Relaxed structures from a DFT study of interstitial H near the interface of amorphous Al2O3 on amorphous In3GaZn2O8

They can include metastable forms and reference structures, such as a clean host or a free molecule. Learned potentials proposed many of the starting structures, and made any amorphous part.

A periodic cell (Al52Ga10HIn30O158Zn20, charge -1), relaxed in r2SCAN:
271
Lattice="11 0 0 0 11 0 0 0 26.1985" pbc="T T T"
O 7.523 9.5 0.211
O 0.335 10.127 0.153
In 8.203 3.546 0.383
In 2.54 3.721 0.487
O 5.505 7.154 0.572
Zn 3.604 0.34 0.775
Zn 6.905 0.265 0.788
O 9.138 5.235 0.995
Ga 5.679 5.262 1.016
O 5.925 3.198 1.11
In 3.43 7.462 1.075
O 1.295 7.814 1.129
In 9.373 9.207 1.094
In 10.924 6.24 1.319
O 3.788 5.196 1.358
Zn 0.042 2.164 1.628
O 9.186 2.313 1.682
O 3.25 9.676 1.723
O 3.216 2.03 1.924
Zn 1.298 9.754 1.978
O 1.128 3.773 2.349
O 5.808 0.155 2.369
O 9.365 7.539 2.382
O 8.823 10.591 2.571
O 0.819 0.671 2.656
O 6.45 5.624 2.729
Zn 8.388 5.723 2.735
In 5.275 2.152 2.78
H 1.953 3.526 2.795
O 3.864 7.234 3.129
Zn 4.138 5.228 3.403
Ga 2.314 1.398 3.525
Zn 8.844 2.713 3.521
O 0.484 6.439 3.521
O 0.198 9.353 3.642
In 4.223 9.397 3.582
Ga 10.196 10.955 3.766
O 7.11 1.996 3.914
O 9.37 4.514 4.035
Ga 10.152 7.695 4.11
O 6.132 8.923 4.148
In 7.19 10.73 4.105
O 4.663 3.556 4.198
O 3.594 0.33 4.293
Zn 2.232 7.079 4.265
In 0.512 4.435 4.421
O 10.04 1.569 4.613
In 6.39 6.899 4.589
O 2.549 5.241 4.761
O 1.751 2.556 4.86
O 8.51 7.141 5.011
O 2.907 8.653 5.209
Zn 1.155 9.426 5.401
O 8.962 10.218 5.414
In 6.296 2.895 5.625
O 6.803 5.007 5.677
O 10.835 8.027 5.893
O 6.396 0.482 5.995
Zn 4.337 0.483 6.072
In 8.889 5.018 6.114
In 3.143 3.885 6.154
O 5.112 6.938 6.266
O 0.031 4.821 6.402
In 9.111 1.092 6.473
Zn 1.176 1.564 6.523
O 4.509 2.361 6.6
O 8.107 2.988 6.769
In 8.887 8.441 6.84
O 1.206 10.628 6.854
In 3.84 8.248 7.15
Zn 0.346 6.555 7.157
Zn 5.829 5.501 7.33
O 10.621 1.9 7.552
O 4.286 10.295 7.629
O 2.102 2.854 7.706
O 9.322 6.462 7.685
O 1.75 7.76 7.91
O 7.164 8.76 7.963
In 6.41 10.766 8.039
O 4.146 4.714 8.064
Ga 0.919 9.486 8.243
O 8.336 0.567 8.379
In 3.967 2.558 8.691
O 10.155 9.173 8.803
O 5.914 1.715 8.926
In 7.749 2.791 8.874
O 6.808 4.838 8.923
In 0.357 3.048 9.07
Zn 8.615 5.614 9.28
O 4.351 8.027 9.264
O 9.433 3.871 9.719
Zn 2.264 7.506 9.851
In 6.549 8.151 9.898
O 1.785 9.675 9.872
In 3.922 10.129 9.882
O 3.203 1.108 10.006
In 4.798 5.223 10.045
In 9.243 0.076 10.178
O 6.05 10.197 10.228
O 10.792 1.406 10.438
O 1.793 3.742 10.401
O 8.493 7.208 10.444
Ga 10.146 8.06 10.355
Zn 1.429 0.462 10.666
O 4.608 3.265 10.722
O 0.516 6.907 10.656
Zn 5.938 1.695 10.935
O 7.93 1.695 10.892
O 3.186 6.304 11.088
O 6.011 6.479 11.185
Ga 2.971 2.735 11.544
O 9.87 9.518 11.547
In 9.272 2.945 11.842
In 1.411 5.302 11.869
O 3.729 9.526 12.009
Zn 7.86 6.378 12.167
O 2.083 1.277 12.33
In 4.487 7.474 12.306
O 10.815 4.049 12.508
O 5.287 1.22 12.684
O 7.989 4.528 12.675
O 6.251 8.568 12.698
Zn 5.549 10.343 12.697
O 2.864 4.048 12.851
O 10.012 1.414 13.331
Ga 9.927 8.939 13.309
O 8.705 7.54 13.541
Ga 0.834 1.435 13.62
In 2.455 9.472 13.638
O 0.627 8.365 13.763
O 3.393 7.539 14.015
O 0.953 5.638 14.113
Ga 5.878 1.983 14.216
Al 10.978 4.211 14.236
O 5.626 3.842 14.253
Al 7.425 4.174 14.291
Zn 3.8 4.452 14.37
O 7.677 2.401 14.515
In 7.145 8.556 14.576
O 1.302 10.937 14.586
O 6.36 10.505 14.663
O 0.949 2.854 14.777
O 9.397 9.911 14.828
Al 0.762 7.092 14.988
In 9.155 1.077 15.229
O 9.54 4.427 15.271
O 7.285 5.638 15.388
O 3.081 9.401 15.729
Al 3.644 7.648 15.844
O 4.04 5.771 15.888
O 10.216 7.252 15.894
O 5.627 7.679 15.927
O 5.238 1.564 15.958
Al 8.96 5.986 16.001
Al 6.154 0.068 16.297
O 3.01 3.532 16.296
O 1.932 6.923 16.268
Al 9.764 8.959 16.316
Al 1.822 10.525 16.265
Al 5.752 5.856 16.393
Al 1.243 2.639 16.541
O 8.079 8.444 16.628
O 10.409 2.048 16.738
Al 2.38 5.209 16.688
O 7.841 0.385 16.802
O 2.08 1.135 16.883
O 0.283 9.73 16.941
Al 4.535 2.875 16.96
O 0.669 4.34 17.043
O 5.712 4.195 17.242
Al 9.775 3.646 17.27
O 5.497 9.851 17.389
Al 6.525 8.278 17.48
O 8.879 5.228 17.613
O 8.033 2.918 17.766
O 3.869 7.76 17.865
O 6.592 6.427 17.967
Al 7.254 4.474 18.111
O 2.583 10.264 18.236
Al 7.91 1.271 18.323
Al 4.08 9.417 18.33
O 2.55 5.32 18.449
O 4.189 2.05 18.46
Al 2.534 1.145 18.711
Al 0.825 9.646 18.674
O 1.431 2.6 18.779
Al 2.69 6.987 18.927
Al 1.079 4.403 19.045
O 6.46 0.647 19.148
O 10.191 3.536 19.129
O 1.312 8.029 19.165
O 6.816 8.581 19.235
O 10.134 9.13 19.274
O 9.301 0.93 19.366
O 0.031 5.799 19.435
O 0.764 0.247 19.539
Al 10.861 1.897 19.483
Al 7.194 6.852 19.681
O 7.472 4.762 19.869
Al 9.42 5.071 19.9
Al 10.64 7.474 19.904
Al 5.055 1.577 19.957
O 8.901 6.843 20.037
O 4.516 9.397 20.125
Al 6.359 10.037 20.263
Al 9.453 10.399 20.251
O 3.324 0.913 20.405
O 3.402 6.829 20.537
O 5.907 6.438 20.85
O 5.891 2.868 20.945
O 1.79 4.356 20.893
O 7.945 10.248 21.06
O 0.399 1.952 21.243
Al 6.116 4.678 21.278
Al 4.8 7.805 21.283
Al 0.925 0.243 21.44
O 5.548 0.397 21.365
O 2.034 9.861 21.526
Al 3.759 10.502 21.468
O 9.815 4.674 21.613
Al 2.908 5.536 21.614
O 0.117 7.471 21.621
O 10.383 10.454 21.727
O 6.138 8.819 21.963
Al 1.323 3.138 22.076
O 4.339 4.611 22.146
Al 6.487 1.703 22.265
Al 1.667 8.195 22.372
Al 0.082 5.793 22.515
O 8.148 2.299 22.649
O 3.59 8.328 22.562
Al 7.522 9.601 22.643
O 7.156 4.876 22.796
O 1.863 6.34 22.791
O 2.74 2.442 22.947
Al 8.775 4.082 22.923
O 3.955 10.939 23.272
O 1.002 0.472 23.412
Al 4.131 3.418 23.429
O 0.62 4.075 23.356
Al 10.403 10.026 23.413
O 8.94 8.923 23.466
O 7.004 0.108 23.552
O 5.568 2.407 23.639
O 9.822 5.928 23.787
O 0.703 8.85 23.842
Al 2.642 0.906 23.854
O 4.962 6.457 24.014
Al 8.493 1.513 24.235
Al 6.504 5.775 24.202
Al 4.099 7.922 24.187
Al 5.381 10.81 24.329
Al 9.201 7.407 24.423
O 9.803 0.359 24.531
O 9.287 3.379 24.568
O 7.504 7.123 24.829
O 5.341 9.107 24.8
Al 10.988 3.89 24.973
O 3.978 3.412 25.206
Al 0.518 0.644 25.303
O 2.763 8.056 25.311
O 2.341 0.686 25.535
Al 5.653 2.606 25.546
O 6.523 4.595 25.521
O 7.422 1.803 25.628
Al 0.987 8.486 25.606
O 5.14 0.791 25.785
O 10.217 7.809 25.812
Al 6.499 8.221 25.822
O 0.428 2.358 25.858
O 0.897 4.959 26.059

A periodic cell (Al52Ga10HIn30O158Zn20, charge +1), relaxed in HSE06:
271
Lattice="11 0 0 0 11 0 0 0 26.1985" pbc="T T T"
O 7.535 9.434 0.234
O 0.321 10.064 0.215
In 8.239 3.461 0.324
O 5.541 7.121 0.611
Zn 3.58 0.265 0.721
In 2.571 3.659 0.667
Zn 6.85 0.176 0.766
Ga 5.734 5.227 1.029
O 9.102 5.166 0.992
O 5.966 3.134 1.139
In 10.843 6.225 1.113
In 9.382 9.194 1.087
In 3.491 7.435 1.152
O 1.33 7.726 1.166
O 3.833 5.192 1.377
Zn 0.054 2.239 1.579
O 9.192 2.252 1.67
O 3.3 9.607 1.744
O 3.366 1.933 1.809
Zn 1.358 9.731 1.982
O 5.885 0.042 2.444
O 9.4 7.515 2.352
O 1.325 3.417 2.502
O 0.891 0.663 2.626
O 8.889 10.507 2.641
O 6.517 5.596 2.737
Zn 8.443 5.654 2.737
In 5.313 2.041 2.782
O 4.07 7.197 3.213
Zn 4.077 5.077 3.337
H 1.288 6.702 3.29
Ga 2.296 1.716 3.389
O 0.42 6.296 3.379
Zn 8.858 2.658 3.496
In 4.345 9.597 3.542
Ga 10.364 0.016 3.613
O 0.246 9.335 3.636
O 7.134 1.952 3.931
O 9.424 4.449 4.016
Ga 10.125 7.734 4.07
O 3.639 0.53 4.193
O 4.689 3.478 4.157
In 7.301 10.695 4.188
In 0.608 4.291 4.316
O 6.147 8.946 4.267
In 6.386 6.901 4.483
O 10.03 1.484 4.612
O 2.598 5.249 4.824
O 8.506 7.131 4.95
O 1.783 2.529 4.993
Zn 3.253 7.003 4.975
O 3.101 8.882 5.282
Zn 1.229 9.33 5.374
In 6.316 2.931 5.577
O 8.902 10.163 5.593
O 6.807 5.065 5.669
O 10.851 7.98 5.81
O 6.396 0.499 6.004
Zn 4.363 0.575 6
In 8.939 4.994 6.045
In 3.079 3.834 6.225
O 4.93 6.927 6.166
O 0.088 4.846 6.253
In 9.167 1.068 6.497
Zn 1.196 1.505 6.588
O 4.57 2.443 6.625
O 8.108 2.986 6.727
In 8.891 8.402 6.841
O 1.115 10.583 6.814
Zn 0.398 6.546 7.055
In 3.992 8.437 7.239
Zn 5.771 5.476 7.274
O 10.616 2.047 7.492
O 9.34 6.42 7.612
O 4.33 10.445 7.656
O 2.148 2.771 7.788
O 1.82 7.773 7.831
O 7.116 8.722 7.917
In 6.463 10.797 8.025
O 4.123 4.745 8.079
Ga 0.935 9.458 8.219
O 8.384 0.569 8.408
In 4.027 2.545 8.715
O 10.185 9.09 8.741
In 7.774 2.813 8.837
O 6.794 4.864 8.874
O 5.974 1.746 8.952
In 0.362 3.009 9.12
Zn 8.613 5.613 9.228
O 4.398 8.104 9.266
O 9.421 3.862 9.692
Zn 2.26 7.534 9.808
O 1.851 9.669 9.813
In 6.583 8.174 9.885
In 3.994 10.163 9.945
O 3.291 1.106 10.043
In 4.803 5.234 10.044
In 9.234 0.129 10.239
O 6.127 10.198 10.174
O 10.875 1.309 10.332
Ga 10.142 8.066 10.329
O 1.796 3.781 10.386
O 8.494 7.21 10.392
O 0.519 6.932 10.617
Zn 1.519 0.444 10.673
O 4.607 3.295 10.716
O 7.96 1.72 10.896
Zn 5.96 1.727 10.965
O 3.199 6.349 11.037
O 5.994 6.536 11.122
O 9.829 9.529 11.504
Ga 2.961 2.806 11.558
In 1.411 5.346 11.84
In 9.197 3.005 11.893
O 3.722 9.557 12.037
Zn 7.841 6.426 12.149
O 2.076 1.351 12.314
In 4.472 7.497 12.295
O 10.833 4.02 12.415
O 7.914 4.562 12.602
O 5.343 1.24 12.707
O 6.213 8.563 12.72
O 2.893 4.141 12.83
Zn 5.518 10.354 12.844
O 10.007 1.425 13.304
Ga 9.904 8.986 13.301
O 8.676 7.606 13.49
Ga 0.826 1.457 13.611
O 0.606 8.401 13.735
In 2.448 9.457 13.673
O 0.877 5.694 13.988
O 3.398 7.536 14.008
Al 10.947 4.242 14.141
Ga 5.891 2.066 14.226
O 5.667 3.905 14.263
Al 7.513 4.234 14.29
Zn 3.829 4.489 14.374
O 7.699 2.433 14.463
In 7.109 8.503 14.604
O 1.338 10.971 14.574
O 0.92 2.907 14.738
O 6.345 10.452 14.698
O 9.412 9.95 14.823
Al 0.73 7.101 14.944
O 9.427 4.519 14.995
In 9.128 1.096 15.213
O 7.268 5.714 15.363
O 3.041 9.379 15.735
O 5.241 1.577 15.938
O 4.035 5.771 15.918
Al 8.964 5.966 15.949
O 10.185 7.263 15.85
Al 3.62 7.629 15.86
O 5.605 7.68 15.959
O 1.9 6.874 16.213
Al 6.138 0.067 16.308
O 2.995 3.532 16.287
Al 9.749 8.97 16.3
Al 1.804 10.533 16.276
Al 5.756 5.855 16.402
Al 1.204 2.654 16.495
O 8.062 8.487 16.622
O 10.367 2.081 16.685
Al 2.364 5.196 16.711
O 7.818 0.418 16.793
O 2.025 1.154 16.89
O 0.27 9.723 16.939
Al 4.53 2.881 16.955
O 0.633 4.314 17.067
O 5.729 4.188 17.233
Al 9.768 3.583 17.43
O 5.484 9.85 17.407
O 8.883 5.162 17.523
Al 6.525 8.277 17.496
O 8.031 2.897 17.854
O 3.828 7.754 17.87
O 6.618 6.411 17.975
Al 7.261 4.474 18.118
O 2.569 10.269 18.218
Al 7.904 1.239 18.348
Al 4.062 9.409 18.337
O 4.187 2.042 18.446
O 2.525 5.311 18.465
Al 2.526 1.147 18.706
Al 0.813 9.62 18.673
O 1.411 2.578 18.84
Al 2.688 6.969 18.96
Al 1.084 4.378 19.095
O 6.454 0.619 19.167
O 10.179 3.503 19.221
O 1.309 8.007 19.177
O 6.803 8.552 19.251
O 10.133 9.089 19.275
O 9.312 0.893 19.368
O 0.015 5.756 19.486
O 0.758 0.205 19.571
Al 10.87 1.858 19.554
Al 7.199 6.825 19.7
Al 5.053 1.56 19.944
O 7.486 4.763 19.881
Al 10.649 7.447 19.933
Al 9.417 5.051 20.011
O 8.905 6.82 20.079
O 4.507 9.38 20.136
Al 9.46 10.358 20.249
Al 6.356 10.012 20.278
O 3.343 0.893 20.385
O 3.41 6.792 20.558
O 5.88 2.866 20.941
O 1.809 4.326 20.921
O 5.912 6.414 20.881
O 7.951 10.212 21.059
O 0.41 1.904 21.293
Al 6.108 4.664 21.312
Al 4.797 7.785 21.295
O 5.554 0.392 21.386
Al 0.921 0.188 21.457
Al 3.77 10.5 21.461
O 0.151 7.432 21.644
O 2.061 9.836 21.561
O 9.803 4.633 21.702
Al 2.924 5.505 21.651
O 10.384 10.392 21.729
O 6.13 8.809 21.963
Al 1.354 3.095 22.095
O 4.337 4.572 22.213
Al 6.44 1.726 22.255
Al 1.694 8.151 22.396
Al 0.118 5.755 22.57
O 3.6 8.261 22.597
Al 7.542 9.539 22.628
O 8.121 2.208 22.691
O 7.164 4.807 22.825
O 1.889 6.308 22.828
O 2.746 2.377 22.982
Al 8.755 3.954 22.953
O 3.962 10.893 23.273
O 0.971 0.409 23.421
O 0.675 4.042 23.373
Al 10.426 9.958 23.407
Al 4.106 3.38 23.504
O 8.956 8.864 23.453
O 7.033 0.014 23.599
O 5.552 2.362 23.675
Al 2.621 0.825 23.851
O 9.944 5.936 23.875
O 0.732 8.807 23.881
O 4.992 6.412 24.082
Al 8.384 1.279 24.217
Al 6.528 5.718 24.228
Al 4.108 7.862 24.22
Al 5.381 10.744 24.318
Al 9.229 7.378 24.423
O 9.782 0.246 24.55
O 9.308 3.384 24.588
O 7.538 7.068 24.839
O 5.354 9.054 24.814
Al 0.027 3.807 24.967
Al 0.494 0.563 25.302
O 3.958 3.341 25.284
O 2.804 8.021 25.379
O 2.311 0.53 25.516
O 7.415 1.726 25.634
Al 5.636 2.547 25.586
O 6.535 4.554 25.56
Al 1.037 8.458 25.636
O 5.158 0.705 25.797
O 0.423 2.262 25.824
O 10.234 7.79 25.834
Al 6.516 8.158 25.813
O 0.906 4.814 26.146

A periodic cell (Al52Ga10HIn30O158Zn20, charge +1), relaxed in HSE06:
271
Lattice="11 0 0 0 11 0 0 0 26.1985" pbc="T T T"
O 0.32 9.988 0.248
In 8.244 3.45 0.349
O 7.556 9.407 0.262
In 2.598 3.786 0.639
O 5.555 7.153 0.625
Zn 6.88 0.158 0.788
Zn 3.577 0.344 0.757
O 9.043 5.204 0.968
Ga 5.779 5.273 1.03
In 10.922 5.963 1.001
O 5.994 3.163 1.133
In 9.388 9.064 1.121
In 3.493 7.441 1.156
O 1.306 7.561 1.209
O 3.896 5.222 1.419
Zn 0.094 2.445 1.585
O 9.228 2.298 1.726
O 3.249 9.666 1.759
O 3.28 2.062 1.895
Zn 1.342 9.818 1.985
O 0.982 4.123 2.185
O 5.843 0.092 2.439
O 9.597 7.439 2.426
O 0.878 0.838 2.572
O 8.873 10.486 2.597
In 5.372 2.099 2.771
O 6.527 5.655 2.767
Zn 8.476 5.743 2.757
H 1.004 7.103 2.86
O 4.018 7.295 3.198
Zn 4.245 5.16 3.404
Ga 10.327 0.143 3.503
Ga 2.375 1.574 3.484
Zn 8.892 2.757 3.55
In 4.331 9.516 3.557
O 0.26 9.506 3.657
O 0.798 6.784 3.767
O 7.189 1.959 3.938
O 9.496 4.549 4.01
O 4.777 3.482 4.163
In 0.705 4.5 4.244
Ga 10.184 7.858 4.177
O 6.175 8.965 4.234
In 7.292 10.727 4.202
O 3.576 0.41 4.274
O 10.038 1.517 4.622
In 6.437 6.938 4.594
Zn 2.661 7.112 4.612
O 2.733 5.235 4.789
O 1.766 2.63 4.857
O 8.557 7.211 4.995
O 3.032 8.843 5.293
Zn 1.222 9.522 5.41
In 6.324 2.906 5.608
O 8.841 10.204 5.626
O 6.889 5.048 5.673
O 10.839 8.179 5.939
O 6.36 0.528 6.01
Zn 4.343 0.545 6.061
In 9.002 4.987 6.065
O 0.173 4.974 6.19
O 5.081 6.927 6.228
In 3.106 3.915 6.264
In 9.185 1.08 6.512
Zn 1.152 1.646 6.519
O 4.527 2.435 6.611
O 8.113 2.982 6.741
In 8.892 8.445 6.895
O 1.122 10.716 6.883
Zn 0.389 6.639 7.087
In 3.968 8.329 7.19
Zn 5.854 5.49 7.299
O 10.588 2.2 7.437
O 9.371 6.417 7.636
O 4.34 10.357 7.643
O 2.135 2.829 7.764
O 1.822 7.808 7.859
O 7.154 8.751 7.98
In 6.466 10.794 8.026
O 4.164 4.739 8.077
Ga 0.939 9.504 8.23
O 8.395 0.582 8.417
In 4.019 2.543 8.708
O 10.193 9.128 8.783
O 5.974 1.744 8.933
In 7.784 2.809 8.853
O 6.821 4.85 8.901
In 0.361 3.015 9.137
Zn 8.632 5.614 9.253
O 4.407 8.068 9.258
O 9.426 3.859 9.73
Zn 2.258 7.541 9.828
O 1.847 9.66 9.836
In 6.572 8.18 9.919
In 3.986 10.13 9.902
O 3.298 1.083 10.005
In 4.803 5.232 10.046
In 9.242 0.117 10.247
O 6.109 10.213 10.191
O 10.896 1.281 10.281
O 1.793 3.783 10.397
O 8.496 7.214 10.41
Ga 10.145 8.073 10.351
O 0.515 6.929 10.635
Zn 1.541 0.443 10.675
O 4.601 3.285 10.709
Zn 5.951 1.681 10.943
O 7.962 1.71 10.903
O 3.192 6.338 11.042
O 5.997 6.516 11.138
O 9.826 9.53 11.528
Ga 2.967 2.82 11.566
In 9.184 3.002 11.915
In 1.399 5.344 11.859
O 3.718 9.542 12.025
Zn 7.842 6.422 12.162
O 2.084 1.361 12.307
In 4.471 7.485 12.293
O 10.828 4.008 12.445
O 7.932 4.566 12.642
O 5.337 1.234 12.698
O 6.219 8.558 12.703
O 2.892 4.148 12.839
Zn 5.506 10.345 12.819
O 10.012 1.412 13.299
Ga 9.901 8.978 13.316
O 8.673 7.598 13.509
Ga 0.832 1.453 13.606
O 0.601 8.386 13.745
In 2.446 9.437 13.659
O 0.867 5.682 14.012
O 3.397 7.521 14.004
Ga 5.891 2.045 14.22
Al 10.947 4.226 14.174
O 5.666 3.887 14.269
Al 7.501 4.216 14.314
Zn 3.833 4.478 14.381
O 7.701 2.417 14.46
In 7.101 8.505 14.599
O 1.337 10.955 14.554
O 0.925 2.887 14.75
O 6.332 10.448 14.687
O 9.405 9.942 14.833
Al 0.722 7.094 14.96
O 9.441 4.483 15.075
In 9.134 1.083 15.213
O 7.27 5.691 15.387
O 3.044 9.371 15.723
O 5.239 1.568 15.935
O 4.031 5.765 15.914
O 10.181 7.255 15.871
Al 3.619 7.624 15.855
Al 8.957 5.963 15.982
O 5.602 7.673 15.95
O 1.902 6.875 16.218
Al 6.131 0.057 16.302
O 2.996 3.524 16.288
Al 9.741 8.963 16.311
Al 1.806 10.52 16.255
Al 5.747 5.851 16.408
Al 1.214 2.638 16.512
O 8.054 8.474 16.625
O 10.373 2.056 16.689
Al 2.364 5.191 16.7
O 7.811 0.405 16.788
O 2.046 1.133 16.871
O 0.274 9.713 16.925
Al 4.526 2.867 16.955
O 0.634 4.313 17.049
O 5.715 4.18 17.234
Al 9.762 3.579 17.385
O 5.479 9.844 17.405
Al 6.516 8.272 17.495
O 8.88 5.165 17.566
O 8.024 2.89 17.827
O 3.831 7.747 17.87
O 6.6 6.409 17.973
Al 7.245 4.458 18.116
O 2.573 10.255 18.217
Al 7.896 1.233 18.34
Al 4.065 9.399 18.345
O 4.186 2.027 18.447
O 2.525 5.305 18.451
Al 2.529 1.127 18.693
Al 0.812 9.608 18.657
O 1.407 2.561 18.79
Al 2.683 6.962 18.953
Al 1.079 4.367 19.065
O 6.451 0.618 19.173
O 10.184 3.49 19.18
O 1.302 7.999 19.17
O 6.786 8.548 19.254
O 10.124 9.085 19.256
O 9.303 0.881 19.359
O 0.754 0.188 19.547
Al 10.864 1.842 19.515
O 0.022 5.75 19.475
Al 7.18 6.818 19.696
O 7.456 4.755 19.872
Al 9.402 5.044 19.938
Al 10.636 7.44 19.913
Al 5.048 1.558 19.952
O 8.894 6.814 20.03
O 4.498 9.378 20.147
Al 9.449 10.347 20.244
Al 6.347 10.009 20.284
O 3.325 0.896 20.392
O 3.398 6.791 20.556
O 1.843 4.291 20.87
O 5.901 6.414 20.889
O 5.866 2.86 20.954
O 7.943 10.204 21.063
O 0.421 1.876 21.254
Al 6.104 4.658 21.31
Al 4.784 7.782 21.308
Al 0.919 0.164 21.43
O 5.542 0.39 21.39
Al 3.764 10.506 21.467
O 9.768 4.635 21.625
Al 2.911 5.491 21.635
O 0.113 7.436 21.632
O 2.059 9.821 21.564
O 10.381 10.38 21.722
Al 1.377 3.064 22.032
O 6.115 8.812 21.983
O 4.325 4.576 22.227
Al 6.454 1.718 22.267
Al 1.669 8.128 22.393
Al 0.063 5.731 22.501
O 3.573 8.229 22.616
Al 7.531 9.553 22.642
O 8.122 2.24 22.683
O 7.144 4.819 22.825
O 1.834 6.271 22.792
O 2.729 2.376 23.008
Al 8.77 4.027 22.953
O 0.591 3.988 23.253
O 3.949 10.894 23.285
O 0.958 0.382 23.435
Al 10.428 9.959 23.409
Al 4.103 3.374 23.508
O 8.95 8.866 23.461
O 7.026 0.041 23.596
O 5.548 2.356 23.684
O 9.816 5.87 23.777
Al 2.598 0.811 23.868
O 0.714 8.775 23.892
O 4.971 6.425 24.128
Al 8.435 1.357 24.225
Al 6.51 5.728 24.225
Al 4.093 7.881 24.242
Al 5.377 10.778 24.329
Al 9.214 7.351 24.393
O 9.782 0.241 24.57
O 9.306 3.32 24.577
O 7.521 7.081 24.824
O 5.34 9.082 24.829
Al 0.055 3.689 24.862
Al 0.482 0.523 25.341
O 3.974 3.355 25.293
O 2.783 8.016 25.413
O 2.299 0.517 25.541
Al 5.656 2.563 25.584
O 6.548 4.567 25.558
O 7.427 1.725 25.651
Al 1.004 8.383 25.653
O 5.153 0.731 25.822
O 0.405 2.232 25.833
O 1.003 4.817 25.83
O 10.241 7.687 25.817
Al 6.513 8.173 25.802
